Relaxed structures from a DFT study of Mo(OH)Cl4 adsorbed on Mo(111)

They can include metastable forms and reference structures, such as a clean host or a free molecule. Learned potentials proposed many of the starting structures, and made any amorphous part.

A slab (Cl4HMo85O), relaxed in rev-vdW-DF2 with the first 42 atoms held:
91
Lattice="11.7814 0 0 -5.8907 10.203 0 0 0 27.5" pbc="T T F"
Mo 9.257 0.486 6
Mo 1.683 1.943 6
Mo 5.891 3.401 6
Mo -1.683 4.859 6
Mo 2.525 6.316 6
Mo 6.732 7.774 6
Mo -0.841 9.231 6
Mo 6.732 0.972 6.909
Mo -0.841 2.429 6.909
Mo 3.366 3.887 6.909
Mo 7.574 5.344 6.909
Mo 0 6.802 6.909
Mo 4.208 8.26 6.909
Mo -3.366 9.717 6.909
Mo 0 0 7.818
Mo 4.208 1.458 7.818
Mo 8.415 2.915 7.818
Mo 0.842 4.373 7.818
Mo 5.049 5.83 7.818
Mo -2.525 7.288 7.818
Mo 1.683 8.745 7.818
Mo 9.257 0.486 8.727
Mo 1.683 1.943 8.727
Mo 5.891 3.401 8.727
Mo -1.683 4.859 8.727
Mo 2.525 6.316 8.727
Mo 6.732 7.774 8.727
Mo -0.841 9.231 8.727
Mo 6.732 0.972 9.636
Mo -0.841 2.429 9.636
Mo 3.366 3.887 9.636
Mo 7.574 5.344 9.636
Mo 0 6.802 9.636
Mo 4.208 8.26 9.636
Mo -3.366 9.717 9.636
Mo 0 0 10.545
Mo 4.208 1.458 10.545
Mo 8.415 2.915 10.545
Mo 0.842 4.373 10.545
Mo 5.049 5.83 10.545
Mo -2.525 7.288 10.545
Mo 1.683 8.745 10.545
Mo 9.258 0.487 11.476
Mo 1.685 1.938 11.467
Mo 5.894 3.396 11.466
Mo -1.688 4.863 11.475
Mo 2.519 6.323 11.465
Mo 6.733 7.779 11.466
Mo -0.841 9.226 11.465
Mo 6.733 0.968 12.381
Mo -0.842 2.419 12.386
Mo 3.365 3.884 12.367
Mo 7.558 5.339 12.378
Mo -0.002 6.804 12.388
Mo 4.209 8.248 12.375
Mo -3.36 9.703 12.369
Mo 4.201 1.433 13.297
Mo 8.396 2.94 13.307
Mo 0.834 4.375 13.293
Mo 5.04 5.833 13.252
Mo -2.55 7.286 13.322
Mo 1.706 8.743 13.31
Mo 5.894 10.177 13.319
Mo 9.277 0.492 14.231
Mo 1.671 1.937 14.215
Mo -1.697 4.873 14.229
Mo 6.706 7.753 14.222
Mo -0.831 9.223 14.246
Mo 5.871 3.429 14.259
Mo 2.54 6.316 14.255
Mo 6.741 0.975 15.011
Mo -0.851 2.447 15.013
Mo 3.339 3.86 14.994
Mo 0.012 6.807 15.021
Mo 7.505 5.367 15.116
Mo 4.22 8.23 15.127
Mo -3.343 9.722 15.083
Mo 0.832 4.367 15.738
Mo 0.003 0.041 15.843
Mo 4.25 1.482 15.759
Mo 8.398 2.869 15.756
Mo -2.455 7.304 15.819
Mo 1.634 8.767 15.771
Mo 4.927 5.681 15.883
Mo 6.551 7.677 17.132
Cl 8.277 5.814 17.485
Cl 4.457 9.043 17.52
Cl -3.969 9.963 17.474
O 5.266 6.153 17.785
H 5.495 5.768 18.652
Cl 6.829 7.81 19.539

A slab (Cl4HMo85O), relaxed in rev-vdW-DF2 with the first 42 atoms held:
91
Lattice="11.7814 0 0 -5.8907 10.203 0 0 0 27.5" pbc="T T F"
Mo 9.257 0.486 6
Mo 1.683 1.943 6
Mo 5.891 3.401 6
Mo -1.683 4.859 6
Mo 2.525 6.316 6
Mo 6.732 7.774 6
Mo -0.841 9.231 6
Mo 6.732 0.972 6.909
Mo -0.841 2.429 6.909
Mo 3.366 3.887 6.909
Mo 7.574 5.344 6.909
Mo 0 6.802 6.909
Mo 4.208 8.26 6.909
Mo -3.366 9.717 6.909
Mo 0 0 7.818
Mo 4.208 1.458 7.818
Mo 8.415 2.915 7.818
Mo 0.842 4.373 7.818
Mo 5.049 5.83 7.818
Mo -2.525 7.288 7.818
Mo 1.683 8.745 7.818
Mo 9.257 0.486 8.727
Mo 1.683 1.943 8.727
Mo 5.891 3.401 8.727
Mo -1.683 4.859 8.727
Mo 2.525 6.316 8.727
Mo 6.732 7.774 8.727
Mo -0.841 9.231 8.727
Mo 6.732 0.972 9.636
Mo -0.841 2.429 9.636
Mo 3.366 3.887 9.636
Mo 7.574 5.344 9.636
Mo 0 6.802 9.636
Mo 4.208 8.26 9.636
Mo -3.366 9.717 9.636
Mo 0 0 10.545
Mo 4.208 1.458 10.545
Mo 8.415 2.915 10.545
Mo 0.842 4.373 10.545
Mo 5.049 5.83 10.545
Mo -2.525 7.288 10.545
Mo 1.683 8.745 10.545
Mo 9.259 0.48 11.465
Mo 1.689 1.938 11.467
Mo 5.885 3.406 11.472
Mo -1.689 4.862 11.465
Mo 2.526 6.322 11.466
Mo 6.732 7.77 11.468
Mo -0.839 9.232 11.478
Mo 6.734 0.963 12.387
Mo -0.846 2.427 12.371
Mo 3.354 3.884 12.375
Mo 7.566 5.344 12.387
Mo -0.001 6.784 12.377
Mo 4.196 8.259 12.369
Mo -3.362 9.714 12.38
Mo 4.191 1.48 13.309
Mo 8.407 2.915 13.291
Mo 0.842 4.367 13.252
Mo 5.017 5.833 13.32
Mo -2.499 7.28 13.308
Mo 1.683 8.724 13.323
Mo 5.885 10.183 13.297
Mo 9.252 0.487 14.246
Mo 5.876 3.413 14.223
Mo 2.507 6.289 14.222
Mo 6.736 7.758 14.22
Mo -0.822 9.234 14.237
Mo 1.662 1.965 14.256
Mo -1.667 4.86 14.258
Mo 6.722 0.994 15.018
Mo -0.862 2.41 15.003
Mo 7.57 5.351 15.016
Mo -3.355 9.707 15.006
Mo 3.321 3.901 15.13
Mo 0.024 6.747 15.115
Mo 4.214 8.282 15.081
Mo 8.401 2.916 15.735
Mo 0.044 0.026 15.758
Mo 4.193 1.41 15.765
Mo 5.084 5.852 15.849
Mo -2.573 7.3 15.763
Mo 1.677 8.815 15.817
Mo 0.709 4.234 15.885
Mo 2.434 6.135 17.13
Cl 4.095 4.263 17.524
Cl 0.342 7.569 17.483
Cl 4.518 7.712 17.478
O 1.109 4.647 17.786
H 0.716 4.804 18.666
Cl 2.532 6.426 19.539

A slab (Cl4HMo85O), relaxed in rev-vdW-DF2 with the first 42 atoms held:
91
Lattice="11.7814 0 0 -5.8907 10.203 0 0 0 27.5" pbc="T T F"
Mo 9.257 0.486 6
Mo 1.683 1.943 6
Mo 5.891 3.401 6
Mo -1.683 4.859 6
Mo 2.525 6.316 6
Mo 6.732 7.774 6
Mo -0.841 9.231 6
Mo 6.732 0.972 6.909
Mo -0.841 2.429 6.909
Mo 3.366 3.887 6.909
Mo 7.574 5.344 6.909
Mo 0 6.802 6.909
Mo 4.208 8.26 6.909
Mo -3.366 9.717 6.909
Mo 0 0 7.818
Mo 4.208 1.458 7.818
Mo 8.415 2.915 7.818
Mo 0.842 4.373 7.818
Mo 5.049 5.83 7.818
Mo -2.525 7.288 7.818
Mo 1.683 8.745 7.818
Mo 9.257 0.486 8.727
Mo 1.683 1.943 8.727
Mo 5.891 3.401 8.727
Mo -1.683 4.859 8.727
Mo 2.525 6.316 8.727
Mo 6.732 7.774 8.727
Mo -0.841 9.231 8.727
Mo 6.732 0.972 9.636
Mo -0.841 2.429 9.636
Mo 3.366 3.887 9.636
Mo 7.574 5.344 9.636
Mo 0 6.802 9.636
Mo 4.208 8.26 9.636
Mo -3.366 9.717 9.636
Mo 0 0 10.545
Mo 4.208 1.458 10.545
Mo 8.415 2.915 10.545
Mo 0.842 4.373 10.545
Mo 5.049 5.83 10.545
Mo -2.525 7.288 10.545
Mo 1.683 8.745 10.545
Mo 6.73 7.765 11.445
Mo 9.258 0.486 11.468
Mo 1.684 1.938 11.471
Mo 5.901 3.406 11.472
Mo -1.691 4.854 11.476
Mo 2.526 6.317 11.467
Mo -0.844 9.233 11.465
Mo 6.731 0.97 12.391
Mo -0.842 2.423 12.39
Mo 3.364 3.881 12.375
Mo 7.588 5.351 12.39
Mo -0.012 6.798 12.372
Mo 4.224 8.261 12.374
Mo -3.379 9.705 12.371
Mo 4.201 1.443 13.285
Mo 8.411 2.914 13.32
Mo 0.823 4.365 13.293
Mo 5.064 5.85 13.309
Mo -2.539 7.299 13.282
Mo 1.7 8.752 13.298
Mo 5.896 10.183 13.295
Mo 9.278 0.471 14.236
Mo 1.675 1.91 14.228
Mo 5.886 3.438 14.217
Mo 2.502 6.317 14.16
Mo 6.752 7.792 14.23
Mo -0.869 9.222 14.22
Mo -1.733 4.885 14.28
Mo 6.72 0.97 15.009
Mo -0.832 2.412 15.018
Mo 3.346 3.878 14.983
Mo 0.009 6.808 14.994
Mo 7.572 5.287 15.14
Mo 4.191 8.274 15.104
Mo -3.355 9.759 15.154
Mo 0.823 4.352 15.732
Mo 4.275 1.538 15.785
Mo 8.441 2.825 15.783
Mo 4.946 5.85 15.835
Mo 1.642 8.686 15.792
Mo -2.437 7.28 15.9
Mo 11.775 0.001 15.959
Mo 6.791 7.705 16.679
O 6.592 5.556 17.174
Cl 3.269 7.564 17.378
Cl 3.144 0.344 17.513
H 6.735 5.107 18.028
Cl -2.959 7.256 18.245
Cl 5.898 9.472 18.259

A slab (Cl4HMo85O), relaxed in rev-vdW-DF2 with the first 42 atoms held:
91
Lattice="11.7814 0 0 -5.8907 10.203 0 0 0 27.5" pbc="T T F"
Mo 9.257 0.486 6
Mo 1.683 1.943 6
Mo 5.891 3.401 6
Mo -1.683 4.859 6
Mo 2.525 6.316 6
Mo 6.732 7.774 6
Mo -0.841 9.231 6
Mo 6.732 0.972 6.909
Mo -0.841 2.429 6.909
Mo 3.366 3.887 6.909
Mo 7.574 5.344 6.909
Mo 0 6.802 6.909
Mo 4.208 8.26 6.909
Mo -3.366 9.717 6.909
Mo 0 0 7.818
Mo 4.208 1.458 7.818
Mo 8.415 2.915 7.818
Mo 0.842 4.373 7.818
Mo 5.049 5.83 7.818
Mo -2.525 7.288 7.818
Mo 1.683 8.745 7.818
Mo 9.257 0.486 8.727
Mo 1.683 1.943 8.727
Mo 5.891 3.401 8.727
Mo -1.683 4.859 8.727
Mo 2.525 6.316 8.727
Mo 6.732 7.774 8.727
Mo -0.841 9.231 8.727
Mo 6.732 0.972 9.636
Mo -0.841 2.429 9.636
Mo 3.366 3.887 9.636
Mo 7.574 5.344 9.636
Mo 0 6.802 9.636
Mo 4.208 8.26 9.636
Mo -3.366 9.717 9.636
Mo 0 0 10.545
Mo 4.208 1.458 10.545
Mo 8.415 2.915 10.545
Mo 0.842 4.373 10.545
Mo 5.049 5.83 10.545
Mo -2.525 7.288 10.545
Mo 1.683 8.745 10.545
Mo 5.9 3.401 11.445
Mo 9.254 0.492 11.472
Mo 1.682 1.946 11.472
Mo -1.694 4.854 11.47
Mo 2.525 6.314 11.469
Mo 6.739 7.772 11.475
Mo -0.838 9.228 11.467
Mo 6.718 0.981 12.367
Mo -0.837 2.431 12.385
Mo 3.371 3.882 12.372
Mo 7.548 5.336 12.37
Mo 0 6.801 12.391
Mo 4.216 8.251 12.377
Mo -3.365 9.713 12.388
Mo 4.209 1.466 13.28
Mo 8.382 2.924 13.335
Mo 0.852 4.38 13.292
Mo 5.048 5.814 13.293
Mo -2.53 7.271 13.3
Mo 1.676 8.75 13.299
Mo 5.891 10.199 13.305
Mo 9.257 0.491 14.165
Mo 1.702 1.955 14.229
Mo 5.843 3.415 14.206
Mo -1.725 4.838 14.198
Mo 2.559 6.305 14.226
Mo 6.726 7.742 14.244
Mo -0.853 9.26 14.231
Mo -0.818 2.426 14.993
Mo -0.006 6.804 15.003
Mo 4.206 8.26 15.002
Mo -3.366 9.704 15.017
Mo 6.715 0.936 15.082
Mo 7.588 5.377 15.136
Mo 3.311 3.886 15.15
Mo -5.885 10.197 15.744
Mo 0.732 4.402 15.79
Mo -2.459 7.319 15.808
Mo 1.742 8.751 15.789
Mo 4.211 1.412 15.919
Mo 8.326 2.85 15.881
Mo 5.04 5.868 15.928
Mo 5.841 3.412 16.677
Cl 7.825 0.559 17.363
Cl 2.348 4.099 17.546
Cl 8.38 5.822 17.498
O 5.327 5.099 17.842
Cl 4.75 1.792 18.262
H 4.559 5.036 18.443

A slab (Cl4HMo85O), relaxed in rev-vdW-DF2 with the first 42 atoms held:
91
Lattice="11.7814 0 0 -5.8907 10.203 0 0 0 27.5" pbc="T T F"
Mo 9.257 0.486 6
Mo 1.683 1.943 6
Mo 5.891 3.401 6
Mo -1.683 4.859 6
Mo 2.525 6.316 6
Mo 6.732 7.774 6
Mo -0.841 9.231 6
Mo 6.732 0.972 6.909
Mo -0.841 2.429 6.909
Mo 3.366 3.887 6.909
Mo 7.574 5.344 6.909
Mo 0 6.802 6.909
Mo 4.208 8.26 6.909
Mo -3.366 9.717 6.909
Mo 0 0 7.818
Mo 4.208 1.458 7.818
Mo 8.415 2.915 7.818
Mo 0.842 4.373 7.818
Mo 5.049 5.83 7.818
Mo -2.525 7.288 7.818
Mo 1.683 8.745 7.818
Mo 9.257 0.486 8.727
Mo 1.683 1.943 8.727
Mo 5.891 3.401 8.727
Mo -1.683 4.859 8.727
Mo 2.525 6.316 8.727
Mo 6.732 7.774 8.727
Mo -0.841 9.231 8.727
Mo 6.732 0.972 9.636
Mo -0.841 2.429 9.636
Mo 3.366 3.887 9.636
Mo 7.574 5.344 9.636
Mo 0 6.802 9.636
Mo 4.208 8.26 9.636
Mo -3.366 9.717 9.636
Mo 0 0 10.545
Mo 4.208 1.458 10.545
Mo 8.415 2.915 10.545
Mo 0.842 4.373 10.545
Mo 5.049 5.83 10.545
Mo -2.525 7.288 10.545
Mo 1.683 8.745 10.545
Mo 9.256 0.491 11.477
Mo 1.686 1.942 11.475
Mo 5.89 3.401 11.46
Mo -1.684 4.854 11.471
Mo 2.529 6.314 11.473
Mo 6.731 7.769 11.476
Mo -0.841 9.235 11.47
Mo 6.737 0.977 12.37
Mo -0.834 2.424 12.357
Mo 3.362 3.88 12.364
Mo 7.568 5.338 12.363
Mo 0.004 6.799 12.388
Mo 4.206 8.254 12.389
Mo -3.368 9.713 12.39
Mo 11.773 0.005 13.311
Mo 4.22 1.467 13.32
Mo 8.411 2.915 13.328
Mo 0.85 4.368 13.304
Mo 5.05 5.812 13.32
Mo -2.528 7.269 13.293
Mo 1.664 8.756 13.293
Mo 5.891 3.4 14.127
Mo 9.247 0.487 14.211
Mo 1.667 1.949 14.225
Mo -1.702 4.849 14.181
Mo 2.534 6.3 14.232
Mo 6.734 7.776 14.225
Mo -0.841 9.26 14.225
Mo -0.813 2.426 15.037
Mo -0.005 6.798 15.011
Mo 4.175 8.278 15.012
Mo -3.377 9.684 15.017
Mo 6.743 0.964 15.134
Mo 3.338 3.892 15.122
Mo 7.585 5.35 15.118
Mo 4.207 1.47 15.825
Mo 0.781 4.398 15.824
Mo 5.061 5.798 15.834
Mo -2.483 7.338 15.799
Mo 1.702 8.681 15.804
Mo 5.9 10.139 15.762
Mo 8.359 2.955 15.911
Mo 5.89 3.401 16.726
Cl -1.427 2.809 17.43
Cl 7.156 0.117 17.547
Cl 2.471 3.889 17.526
Cl 8.102 6.099 17.524
O 5.934 3.144 18.603
H 6.283 2.519 19.258
